Relaxed structures from a DFT study of interstitial H in amorphous InGaZnO4 (cooled at 3 K/ps)

They can include metastable forms and reference structures, such as a clean host or a free molecule. Learned potentials proposed many of the starting structures, and made any amorphous part.

A periodic cell (Ga24HIn24O96Zn24, charge +1), relaxed in r2SCAN:
169
Lattice="12.854 0 0 0 12.854 0 0 0 12.854" pbc="T T T"
In 3.413 3.959 0.026
O 0.23 7.829 0.133
O 12.604 2.403 0.499
In 6.073 11.793 0.452
O 5.071 2.741 0.679
In 11.678 11.602 0.748
O 1.775 12.816 0.71
Ga 11.928 4.088 0.843
O 9.973 12.824 0.8
Zn 1.36 6.146 0.89
O 10.543 9.908 0.912
O 7.857 10.747 1.011
O 10.305 7.121 1.09
Ga 1.751 8.848 1.053
In 3.649 0.947 1.248
O 7.341 6.917 1.175
Ga 11.669 8.477 1.188
O 0.358 10.136 1.235
In 5.463 6.034 1.305
O 7.857 2.649 1.379
Zn 9.695 1.754 1.476
O 2.464 2.715 1.516
Zn 8.575 4.511 1.584
O 10.412 3.641 1.806
O 3.418 5.299 1.754
In 7.04 8.89 1.78
O 2.901 10.142 1.811
O 0.127 5.116 1.908
O 5.533 0.362 2.028
In 0.775 1.617 2.122
O 4.88 7.896 2.183
O 1.764 7.47 2.349
O 12.497 12.626 2.446
O 5.768 10.474 2.516
In 6.023 2.602 2.611
Zn 9.027 10.9 2.585
In 1.408 11.383 2.627
O 6.093 4.747 2.79
Ga 4.266 9.534 2.831
O 2.385 0.336 3.105
Zn 3.413 6.812 3.092
O 11.869 8.219 3.087
O 8.682 8.916 3.114
Zn 2.94 3.926 3.159
In 10.011 7.017 3.242
O 8.679 5.425 3.32
O 10.26 1.277 3.368
Zn 6.117 12.134 3.595
O 4.195 2.531 3.707
In 0.343 6.29 3.711
O 12.847 2.562 3.806
In 11.022 3.597 3.872
O 8 12.114 3.89
Ga 11.356 12.737 3.89
O 10.541 11.016 4
Ga 7.009 5.704 4.073
O 11.339 5.602 4.265
Ga 3.53 0.982 4.389
O 6.836 2.023 4.409
O 0.539 10.408 4.381
Ga 11.577 9.458 4.513
O 1.785 4.675 4.607
O 6.723 7.473 4.625
O 3.686 9.443 4.58
In 8.673 1.329 4.693
O 3.976 6.342 4.808
O 4.576 12.371 4.806
Zn 8.291 8.525 4.997
O 10.228 7.986 5.228
Zn 1.843 9.122 5.183
O 1.216 7.351 5.302
Zn 1.118 2.862 5.359
Zn 8.913 11.376 5.43
O 12.182 0.207 5.492
O 9.969 2.95 5.54
O 6.768 4.862 5.677
O 2.445 1.444 5.794
In 4.923 7.973 5.753
Ga 2.466 6.042 5.901
Zn 6.344 2.999 5.952
Ga 3.989 11.153 6.046
O 9.296 0.175 6.273
In 0.292 11.476 6.35
O 11.767 9.87 6.383
Zn 11.232 1.566 6.469
O 8.578 9.804 6.504
O 5.277 9.959 6.547
O 2.256 10.653 6.624
Zn 10.55 6.714 6.668
O 0.1 2.652 7.088
O 4.986 2.535 7.175
Ga 6.967 5.805 7.206
O 3.491 7.237 7.249
Ga 3.524 1.519 7.279
O 11.326 5.142 7.424
O 1.556 5.376 7.411
O 6.342 7.592 7.44
O 7.694 2.686 7.543
In 9.559 3.888 7.545
Ga 10.267 9.67 7.462
O 8.744 5.874 7.607
O 3.919 12.519 7.578
Ga 0.064 4.386 7.816
In 6.86 9.784 7.785
Zn 8.505 0.853 7.89
O 10.326 2.003 8.065
O 6.987 11.938 8.224
O 10.248 8.025 8.278
O 0.501 12.094 8.411
O 5.893 5.026 8.5
O 10.195 11.156 8.503
O 2.549 2.306 8.583
Zn 1.901 6.937 8.579
H 0.791 9.112 8.573
In 0.695 1.49 8.911
In 6.113 2.93 8.916
In 4.875 6.84 8.88
In 2.408 11.189 8.853
Ga 5.332 12.314 8.869
O 1.676 8.985 8.952
Zn 8.702 7.068 9.261
O 0.566 3.96 9.619
Zn 2.685 4.008 9.553
O 4.345 10.924 9.639
Zn 8.525 11.482 9.574
O 5.21 1.093 9.699
O 7.577 9.651 9.686
O 9.763 3.863 9.794
O 3.175 5.904 9.757
O 8.744 0.678 9.854
Ga 10.104 2.01 9.916
Zn 11.301 7.822 9.943
O 11.859 1.089 10.025
In 11.618 11.595 9.962
O 0.267 6.879 10.073
O 7.005 6.937 10.236
O 2.14 0.332 10.371
O 12.057 9.566 10.378
O 4.76 8.267 10.464
Ga 3.759 1.182 10.847
O 6.759 3.447 10.805
O 9.912 6.771 10.861
Ga 0.362 5.24 10.952
Ga 6.632 8.696 10.99
O 3.405 2.958 11.085
Zn 6.635 5.3 11.132
In 0.933 8.724 11.107
O 2.184 10.584 11.135
Ga 9.988 4.926 11.217
Ga 3.991 9.843 11.236
O 9.746 11.466 11.222
Zn 3.495 6.716 11.529
O 10.019 1.896 11.846
O 12.588 12.208 11.821
Ga 9.121 0.232 11.926
Ga 1.629 12.206 11.88
Zn 11.967 1.37 11.951
O 11.707 4.771 11.971
O 1.839 5.307 12.096
O 4.938 5.555 12.213
O 8.074 8.577 12.202
O 5.574 10.031 12.181
O 4.301 0.097 12.282
O 7.312 0.297 12.267
O 2.758 8.383 12.288
In 6.774 2.256 12.429
O 8.607 5.124 12.487
Zn 9.113 10.148 12.465
Ga 8.851 7 12.776

A periodic cell (Ga24HIn24O96Zn24, charge +1), relaxed in HSE06:
169
Lattice="12.854 0 0 0 12.854 0 0 0 12.854" pbc="T T T"
In 3.411 3.962 0.045
O 0.201 7.856 0.134
In 6.082 11.796 0.425
O 12.61 2.382 0.508
O 5.076 2.738 0.686
O 1.795 12.802 0.707
Ga 11.932 4.061 0.846
In 11.688 11.617 0.753
O 9.976 12.818 0.792
Zn 1.284 6.176 0.854
O 10.548 9.94 0.934
O 7.826 10.719 1.019
O 7.297 6.989 1.127
O 10.287 7.157 1.103
Ga 1.743 8.849 1.06
In 3.658 0.942 1.239
Ga 11.654 8.499 1.203
O 0.362 10.149 1.238
In 5.46 6.047 1.312
O 7.853 2.646 1.365
Zn 9.685 1.738 1.489
O 2.473 2.695 1.512
Zn 8.591 4.499 1.588
O 10.421 3.622 1.82
O 3.451 5.274 1.77
O 2.883 10.124 1.848
O 0.126 5.099 1.9
In 7.027 8.895 1.858
O 5.53 0.336 2.002
In 0.789 1.61 2.121
O 4.858 7.883 2.206
O 1.746 7.449 2.332
O 12.504 12.63 2.448
In 6.031 2.613 2.604
O 5.756 10.445 2.554
Zn 9.023 10.906 2.586
In 1.406 11.386 2.627
O 6.126 4.756 2.77
Ga 4.251 9.517 2.853
O 2.383 0.33 3.102
Zn 3.395 6.792 3.087
O 11.86 8.234 3.094
O 8.686 8.927 3.137
Zn 2.962 3.912 3.161
O 8.671 5.471 3.296
In 10.031 7.02 3.252
O 10.258 1.26 3.376
Zn 6.11 12.122 3.581
O 4.213 2.506 3.69
In 0.356 6.259 3.704
O 12.851 2.549 3.801
In 11.038 3.584 3.874
O 7.995 12.12 3.891
Ga 11.368 12.736 3.895
O 10.545 11.025 4.008
Ga 7.011 5.713 4.074
O 11.352 5.586 4.224
Ga 3.532 0.97 4.38
O 6.872 2.069 4.393
O 0.536 10.417 4.383
Ga 11.574 9.467 4.51
O 1.789 4.668 4.6
O 6.714 7.481 4.62
O 3.681 9.427 4.599
In 8.678 1.328 4.691
O 3.962 6.346 4.815
O 4.568 12.359 4.801
Zn 8.297 8.513 5.011
O 10.225 7.965 5.234
Zn 1.833 9.119 5.174
O 1.216 7.341 5.274
Zn 1.121 2.856 5.36
Zn 8.92 11.386 5.425
O 12.179 0.194 5.503
O 9.978 2.95 5.531
O 6.769 4.881 5.679
O 2.474 1.467 5.785
In 4.917 7.963 5.758
Ga 2.457 6.043 5.898
Zn 6.352 3.012 5.952
Ga 3.985 11.148 6.046
O 9.283 0.188 6.27
O 11.76 9.873 6.376
In 0.285 11.467 6.353
Zn 11.231 1.573 6.468
O 8.58 9.812 6.506
O 5.266 9.95 6.551
O 2.25 10.664 6.623
Zn 10.54 6.714 6.7
O 0.108 2.647 7.099
O 4.999 2.536 7.18
Ga 6.962 5.804 7.219
Ga 3.533 1.529 7.281
O 3.491 7.235 7.252
O 11.324 5.123 7.416
O 1.534 5.389 7.398
O 6.332 7.586 7.434
Ga 10.267 9.669 7.463
O 7.696 2.703 7.555
In 9.564 3.885 7.559
O 8.736 5.858 7.623
O 3.919 12.527 7.563
Ga 0.064 4.38 7.82
In 6.854 9.799 7.766
Zn 8.503 0.867 7.891
O 10.324 2.011 8.066
O 6.975 11.943 8.219
O 10.254 8.031 8.278
O 0.515 12.09 8.405
O 5.882 5.029 8.505
O 10.21 11.146 8.511
O 2.545 2.298 8.585
Zn 1.902 6.933 8.581
H 0.778 9.117 8.609
In 2.402 11.176 8.836
In 0.707 1.464 8.899
In 6.116 2.938 8.915
In 4.869 6.848 8.873
Ga 5.322 12.325 8.853
O 1.671 8.992 8.955
Zn 8.708 7.049 9.279
O 0.57 3.98 9.62
Zn 2.675 4.002 9.58
O 4.328 10.936 9.614
Zn 8.528 11.473 9.568
O 5.194 1.102 9.683
O 7.547 9.662 9.657
O 9.769 3.853 9.813
O 3.182 5.909 9.757
O 8.759 0.67 9.85
Ga 10.115 2.003 9.913
Zn 11.31 7.826 9.944
O 11.877 1.08 10.009
In 11.612 11.59 9.974
O 0.279 6.888 10.093
O 6.993 6.931 10.231
O 2.137 0.337 10.382
O 12.082 9.573 10.365
O 4.761 8.272 10.461
Ga 3.753 1.191 10.842
O 6.736 3.44 10.813
O 9.936 6.751 10.839
Ga 0.362 5.244 10.957
Ga 6.644 8.697 10.975
O 3.398 2.961 11.108
Zn 6.596 5.298 11.125
In 0.939 8.731 11.113
O 2.199 10.582 11.135
Ga 9.996 4.926 11.228
Ga 4.003 9.857 11.205
O 9.745 11.463 11.223
Zn 3.491 6.716 11.532
O 10.041 1.878 11.834
O 12.591 12.203 11.824
Ga 9.13 0.232 11.916
Zn 11.977 1.365 11.941
Ga 1.633 12.199 11.877
O 11.715 4.76 11.98
O 1.837 5.305 12.103
O 8.133 8.575 12.112
O 4.927 5.558 12.234
O 5.576 10.056 12.151
O 4.317 0.122 12.274
O 7.325 0.307 12.268
O 2.731 8.375 12.294
In 6.759 2.25 12.431
O 8.629 5.148 12.506
Zn 9.114 10.152 12.488
Ga 8.84 7.02 12.787

A periodic cell (Ga24HIn24O96Zn24, charge +1), relaxed in r2SCAN:
169
Lattice="12.854 0 0 0 12.854 0 0 0 12.854" pbc="T T T"
In 3.41 3.965 0.024
O 0.217 7.87 0.104
In 6.06 11.774 0.433
O 12.586 2.334 0.531
O 5.077 2.734 0.663
Zn 1.234 6.192 0.808
O 7.258 7.214 0.785
In 11.718 11.677 0.793
O 1.754 12.782 0.768
O 9.953 12.828 0.771
Ga 11.927 4.023 0.862
Ga 1.748 8.854 1
O 10.317 7.239 1.092
O 10.531 10.03 1.114
O 7.784 10.662 1.063
In 5.514 6.081 1.183
Ga 11.701 8.582 1.224
In 3.652 0.927 1.253
O 0.328 10.116 1.279
O 7.867 2.62 1.383
Zn 9.689 1.719 1.521
O 2.472 2.701 1.51
Zn 8.6 4.467 1.637
O 3.507 5.27 1.734
O 2.886 10.15 1.763
O 10.428 3.594 1.862
O 0.132 5.085 1.89
O 5.543 0.356 2.018
In 6.983 8.87 2.013
In 0.798 1.593 2.147
O 4.911 7.886 2.19
O 1.773 7.449 2.28
O 5.705 10.485 2.546
O 12.512 12.616 2.518
In 6.028 2.621 2.584
Zn 9.067 10.861 2.617
O 6.181 4.801 2.674
In 1.419 11.366 2.665
Ga 4.211 9.517 2.806
Zn 3.415 6.772 3.028
O 2.411 0.328 3.125
Zn 2.961 3.936 3.141
O 11.895 8.227 3.115
In 10.055 7.032 3.241
O 8.706 8.905 3.18
O 8.639 5.531 3.282
O 10.272 1.231 3.399
Zn 6.119 12.129 3.585
O 4.225 2.552 3.707
In 0.354 6.275 3.672
O 0.015 2.526 3.835
In 11.062 3.565 3.904
O 8.002 12.092 3.883
Ga 11.368 12.708 3.96
Ga 6.971 5.724 4.071
O 10.543 11 4.077
O 11.349 5.584 4.242
Ga 3.558 1 4.388
O 6.886 2.122 4.386
O 0.54 10.413 4.42
O 6.709 7.527 4.544
O 3.653 9.411 4.541
O 1.786 4.659 4.587
Ga 11.601 9.45 4.551
In 8.669 1.307 4.7
O 3.976 6.312 4.75
O 4.597 12.388 4.803
Zn 8.317 8.478 5.059
Zn 1.842 9.105 5.214
O 1.197 7.34 5.254
O 10.242 7.954 5.254
Zn 1.144 2.86 5.378
Zn 8.901 11.349 5.444
O 9.969 2.937 5.544
O 12.183 0.179 5.562
O 6.675 4.922 5.691
In 4.903 7.981 5.673
O 2.477 1.46 5.791
Zn 6.326 3.019 5.946
Ga 2.45 6.042 5.861
Ga 4.01 11.208 6.078
O 9.236 0.152 6.29
O 11.764 9.841 6.415
In 0.286 11.44 6.421
Zn 11.267 1.581 6.497
O 8.575 9.778 6.532
O 5.281 9.962 6.494
O 2.279 10.618 6.613
Zn 10.604 6.695 6.669
O 0.115 2.629 7.1
O 3.424 7.277 7.117
O 4.957 2.617 7.183
Ga 3.544 1.514 7.284
Ga 6.906 5.807 7.26
O 11.314 5.109 7.421
O 1.503 5.414 7.382
O 6.274 7.587 7.426
O 7.657 2.711 7.539
In 9.541 3.876 7.536
Ga 10.266 9.639 7.495
O 3.961 12.531 7.542
O 8.696 5.842 7.601
Ga 0.063 4.361 7.819
In 6.83 9.79 7.775
Zn 8.463 0.863 7.89
O 10.284 1.988 8.046
O 6.957 11.938 8.241
O 10.241 7.983 8.295
Zn 1.74 7.004 8.535
O 10.193 11.132 8.523
O 0.553 12.02 8.482
O 2.564 2.292 8.582
O 5.871 5.097 8.649
In 4.677 6.91 8.762
In 2.35 10.832 8.82
In 6.085 2.908 8.932
Ga 5.286 12.289 8.886
In 0.736 1.444 8.967
O 1.894 8.825 9.163
Zn 8.744 6.93 9.258
Zn 2.69 4 9.53
O 0.565 3.905 9.611
O 4.311 10.885 9.62
Zn 8.511 11.504 9.561
O 5.184 1.077 9.704
O 3.089 5.901 9.695
O 7.554 9.666 9.671
O 9.77 3.863 9.783
O 8.707 0.713 9.857
Ga 10.109 2.009 9.893
Zn 11.322 7.779 9.935
O 11.837 1.058 9.999
In 11.628 11.549 9.986
O 0.193 6.808 10.072
O 7.151 6.984 10.379
O 4.769 8.229 10.409
O 2.046 0.528 10.539
O 11.953 9.535 10.52
O 6.799 3.466 10.785
Ga 3.745 1.214 10.868
Ga 0.341 5.184 10.935
Zn 6.399 5.319 10.869
O 9.943 6.691 10.88
In 0.929 8.715 11.026
Ga 6.579 8.707 10.951
H 8.934 8.72 11.009
O 3.522 3.023 11.052
Ga 3.949 9.781 11.217
O 2.176 10.622 11.184
O 9.723 11.508 11.209
Ga 9.986 4.837 11.27
Zn 3.405 6.689 11.469
O 10.029 1.937 11.826
O 12.576 12.212 11.84
Ga 9.11 0.291 11.886
Zn 11.974 1.369 11.92
O 8.495 8.705 11.872
Ga 1.625 12.228 11.91
O 11.721 4.689 11.987
O 1.818 5.293 12.083
O 4.882 5.562 12.14
O 5.597 9.983 12.12
O 4.287 0.079 12.283
O 7.306 0.302 12.279
O 2.783 8.382 12.269
In 6.787 2.281 12.418
O 8.732 5.105 12.621
Zn 9.167 10.372 12.639
Ga 8.932 6.991 12.718

A periodic cell (Ga24HIn24O96Zn24, charge +1), relaxed in HSE06:
169
Lattice="12.854 0 0 0 12.854 0 0 0 12.854" pbc="T T T"
In 3.41 3.968 0.046
O 0.199 7.898 0.106
In 6.066 11.789 0.397
O 12.594 2.323 0.536
O 5.084 2.737 0.677
O 9.969 12.839 0.744
Zn 1.167 6.214 0.783
O 7.254 7.215 0.791
In 11.721 11.688 0.799
O 1.771 12.771 0.765
Ga 11.928 4.004 0.862
Ga 1.741 8.855 1.007
O 10.306 7.268 1.101
O 10.534 10.054 1.113
O 7.768 10.673 1.05
In 3.656 0.925 1.25
In 5.524 6.076 1.2
Ga 11.69 8.601 1.234
O 0.328 10.128 1.282
O 7.864 2.622 1.379
Zn 9.68 1.706 1.533
O 2.48 2.684 1.51
Zn 8.613 4.465 1.645
O 3.545 5.244 1.757
O 2.87 10.127 1.802
O 10.436 3.578 1.872
O 0.124 5.078 1.882
O 5.537 0.334 1.992
In 6.984 8.878 1.986
In 0.805 1.592 2.148
O 4.913 7.873 2.189
O 1.765 7.43 2.263
O 5.705 10.456 2.544
O 12.515 12.62 2.517
In 6.037 2.628 2.587
Zn 9.049 10.859 2.624
O 6.21 4.802 2.677
In 1.416 11.37 2.66
Ga 4.216 9.499 2.815
Zn 3.412 6.763 3.021
O 2.4 0.324 3.123
O 11.883 8.241 3.116
Zn 2.987 3.922 3.153
In 10.063 7.037 3.242
O 8.682 8.908 3.174
O 8.649 5.549 3.284
O 10.262 1.207 3.404
Zn 6.111 12.108 3.56
O 4.24 2.52 3.692
In 0.367 6.255 3.664
O 0.011 2.522 3.831
In 11.072 3.572 3.903
O 7.993 12.091 3.886
Ga 11.374 12.703 3.961
Ga 6.987 5.724 4.082
O 10.543 11.002 4.081
O 11.362 5.583 4.207
Ga 3.558 0.981 4.38
O 6.91 2.144 4.381
O 0.541 10.42 4.419
O 3.664 9.377 4.546
Ga 11.597 9.457 4.547
O 1.789 4.655 4.58
O 6.706 7.511 4.579
In 8.673 1.307 4.697
O 3.962 6.314 4.756
O 4.584 12.362 4.784
Zn 8.313 8.479 5.053
O 1.197 7.337 5.227
O 10.235 7.945 5.248
Zn 1.845 9.106 5.19
Zn 1.149 2.857 5.374
Zn 8.897 11.359 5.445
O 9.981 2.939 5.532
O 12.174 0.163 5.571
O 6.689 4.926 5.702
In 4.899 7.966 5.682
O 2.508 1.483 5.784
Ga 2.44 6.048 5.857
Zn 6.34 3.026 5.952
Ga 4.02 11.209 6.089
O 9.211 0.163 6.288
O 11.759 9.843 6.408
In 0.284 11.431 6.416
Zn 11.281 1.603 6.486
O 8.573 9.782 6.533
O 5.272 9.948 6.509
O 2.281 10.632 6.61
Zn 10.59 6.705 6.691
O 0.128 2.628 7.106
O 3.424 7.267 7.121
O 4.972 2.625 7.197
Ga 3.558 1.528 7.284
Ga 6.902 5.808 7.272
O 11.313 5.098 7.403
O 1.483 5.425 7.368
O 6.261 7.579 7.44
In 9.546 3.883 7.542
Ga 10.264 9.64 7.49
O 3.989 12.55 7.516
O 7.665 2.729 7.556
O 8.689 5.836 7.622
Ga 0.062 4.359 7.82
In 6.829 9.787 7.769
Zn 8.486 0.89 7.892
O 10.296 2.008 8.041
O 10.245 7.99 8.296
O 6.941 11.911 8.27
Zn 1.737 6.993 8.546
O 10.205 11.123 8.527
O 0.565 12.01 8.471
O 2.562 2.279 8.586
O 5.866 5.102 8.66
In 4.664 6.905 8.758
In 2.332 10.804 8.805
In 6.095 2.911 8.937
Ga 5.271 12.293 8.883
In 0.751 1.414 8.959
O 1.885 8.821 9.17
Zn 8.736 6.933 9.274
O 0.567 3.927 9.61
Zn 2.677 3.988 9.557
O 4.274 10.896 9.602
Zn 8.513 11.494 9.552
O 5.166 1.083 9.692
O 3.091 5.899 9.699
O 7.559 9.634 9.653
O 8.733 0.714 9.846
O 9.786 3.868 9.792
Ga 10.13 2.015 9.885
Zn 11.322 7.791 9.942
O 11.856 1.05 9.982
In 11.619 11.548 9.994
O 0.192 6.818 10.092
O 7.149 6.979 10.408
O 4.763 8.233 10.393
O 11.97 9.547 10.508
O 2.04 0.538 10.554
O 6.77 3.457 10.798
Ga 3.739 1.222 10.869
Ga 0.345 5.191 10.939
Zn 6.371 5.316 10.875
O 9.944 6.7 10.884
Ga 6.569 8.704 10.935
In 0.928 8.725 11.028
H 8.912 8.724 11.014
O 3.505 3.023 11.082
Ga 3.94 9.783 11.196
O 2.173 10.623 11.183
O 9.714 11.509 11.202
Ga 9.999 4.849 11.274
Zn 3.399 6.686 11.478
O 10.05 1.932 11.804
O 12.571 12.211 11.846
Ga 9.118 0.3 11.865
Zn 11.978 1.363 11.916
O 8.487 8.71 11.879
Ga 1.619 12.225 11.909
O 11.729 4.689 11.993
O 1.817 5.297 12.094
O 5.589 10.002 12.087
O 4.875 5.57 12.167
O 4.301 0.102 12.281
O 7.317 0.322 12.267
O 2.763 8.387 12.265
In 6.775 2.283 12.429
O 8.759 5.117 12.633
Zn 9.166 10.378 12.641
Ga 8.928 6.999 12.723

A periodic cell (Ga24HIn24O96Zn24, charge +1), relaxed in r2SCAN:
169
Lattice="12.854 0 0 0 12.854 0 0 0 12.854" pbc="T T T"
O 10.369 0.257 0.448
In 6.149 11.908 0.401
O 12.639 2.395 0.469
O 5.183 2.779 0.643
In 11.798 11.58 0.668
O 1.772 12.715 0.746
Ga 11.981 4.069 0.856
Zn 1.556 6.017 0.922
O 7.918 10.895 1.046
O 7.305 6.927 1.135
Ga 1.874 8.836 1.132
O 10.508 10.054 1.068
In 3.655 0.89 1.248
O 10.214 7.21 1.158
O 0.346 9.911 1.21
In 5.461 6.018 1.276
Ga 11.598 8.569 1.295
O 2.5 2.656 1.449
Zn 9.739 1.765 1.486
O 7.926 2.66 1.491
Zn 8.645 4.53 1.667
O 3.391 5.26 1.724
In 7.109 8.93 1.662
O 10.473 3.636 1.845
O 2.934 10.169 1.848
O 0.179 5.113 1.897
O 5.541 0.354 2.022
In 0.785 1.565 2.083
O 4.772 7.86 2.109
O 1.723 7.428 2.332
O 12.503 12.535 2.441
O 5.817 10.416 2.481
In 6.024 2.614 2.609
Zn 9.05 10.834 2.671
In 1.408 11.34 2.664
O 6.027 4.768 2.827
Ga 4.317 9.503 2.837
O 2.355 0.324 3.107
Zn 2.927 3.9 3.146
Zn 3.406 6.781 3.094
O 11.84 8.213 3.146
O 8.644 8.9 3.13
O 10.242 1.155 3.32
In 9.964 7.01 3.283
O 8.621 5.432 3.391
Zn 6.131 12.08 3.555
O 4.185 2.509 3.665
In 0.32 6.29 3.688
O 12.852 2.504 3.776
In 11.066 3.586 3.89
O 7.991 12.081 3.935
Ga 11.37 12.672 3.9
Ga 6.939 5.706 4.127
O 10.531 10.977 4.081
O 11.323 5.597 4.235
Ga 3.528 0.965 4.364
O 6.837 2.055 4.422
O 0.536 10.387 4.401
O 1.76 4.644 4.595
O 6.685 7.486 4.648
O 3.68 9.395 4.554
Ga 11.566 9.426 4.574
In 8.664 1.299 4.652
O 4.548 12.318 4.694
O 3.958 6.298 4.801
Zn 8.253 8.533 5.018
Zn 1.847 9.096 5.205
Zn 1.101 2.831 5.35
O 1.195 7.332 5.277
O 10.191 7.975 5.263
O 12.194 0.174 5.495
O 9.958 2.916 5.494
Zn 8.906 11.375 5.501
In 4.895 7.971 5.73
O 2.456 1.457 5.758
O 6.687 4.913 5.764
Ga 2.435 6.022 5.889
Zn 6.34 3.018 5.964
Ga 4.013 11.191 6.033
O 9.31 0.197 6.269
O 11.774 9.832 6.417
In 0.278 11.451 6.396
Zn 11.238 1.544 6.463
O 8.578 9.783 6.542
O 5.293 9.976 6.505
O 2.276 10.637 6.592
Zn 10.551 6.722 6.699
O 0.095 2.611 7.084
Ga 3.515 1.565 7.248
O 4.929 2.672 7.18
O 3.427 7.282 7.17
O 11.323 5.106 7.32
Ga 6.904 5.843 7.308
O 1.521 5.39 7.418
O 4.004 12.591 7.428
In 9.535 3.908 7.487
O 6.268 7.625 7.493
Ga 10.274 9.631 7.496
O 7.66 2.715 7.559
O 8.7 5.882 7.633
Ga 0.046 4.349 7.793
In 6.84 9.793 7.793
Zn 8.484 0.882 7.867
O 10.306 2.032 8.026
O 7.028 11.97 8.162
O 10.262 7.994 8.328
Zn 1.744 7.019 8.542
O 10.23 11.141 8.5
O 0.539 12.039 8.465
O 2.533 2.311 8.562
O 5.838 5.133 8.673
Ga 5.344 12.367 8.727
In 4.693 6.984 8.842
In 2.342 10.853 8.78
In 6.063 2.959 8.929
In 0.71 1.48 9.027
O 1.882 8.861 9.143
Zn 8.753 7.01 9.309
Zn 2.697 4.034 9.485
O 4.366 10.95 9.456
Zn 8.552 11.492 9.535
O 5.237 1.086 9.648
O 0.545 3.891 9.594
O 9.866 3.975 9.713
O 3.095 5.942 9.729
O 7.571 9.714 9.692
O 8.784 0.703 9.823
Ga 10.127 2.106 9.859
Zn 11.293 7.812 10.016
In 11.651 11.552 9.97
O 11.806 1.099 10.095
O 0.192 6.808 10.082
O 7.112 7.009 10.335
O 2.137 0.45 10.454
O 4.775 8.302 10.544
O 12.003 9.545 10.538
O 6.847 3.523 10.749
Ga 3.808 1.209 10.817
Ga 0.36 5.167 10.925
Zn 6.388 5.352 10.878
O 3.595 3.021 10.967
O 9.898 6.749 10.968
In 0.962 8.712 11.027
Ga 6.701 8.732 11.018
Ga 4.157 10.021 11.076
O 2.357 10.556 11.238
O 9.737 11.51 11.204
Ga 9.967 4.851 11.277
Zn 3.419 6.686 11.512
Ga 9.131 0.359 11.763
O 9.827 2.177 11.754
O 12.702 12.105 11.755
Ga 1.723 12.197 11.868
O 11.715 4.819 12.018
Zn 11.747 1.348 12.052
O 1.822 5.177 12.079
O 5.67 10.154 12.114
O 4.887 5.567 12.182
O 4.296 0.091 12.256
O 7.386 0.452 12.311
O 8.096 8.665 12.31
O 2.45 8.103 12.407
In 6.993 2.469 12.451
Zn 9.148 10.252 12.5
O 8.684 5.069 12.606
H 12.048 6.901 12.605
Ga 8.834 6.98 12.75
In 3.475 3.896 12.824
O 12.62 7.649 12.847
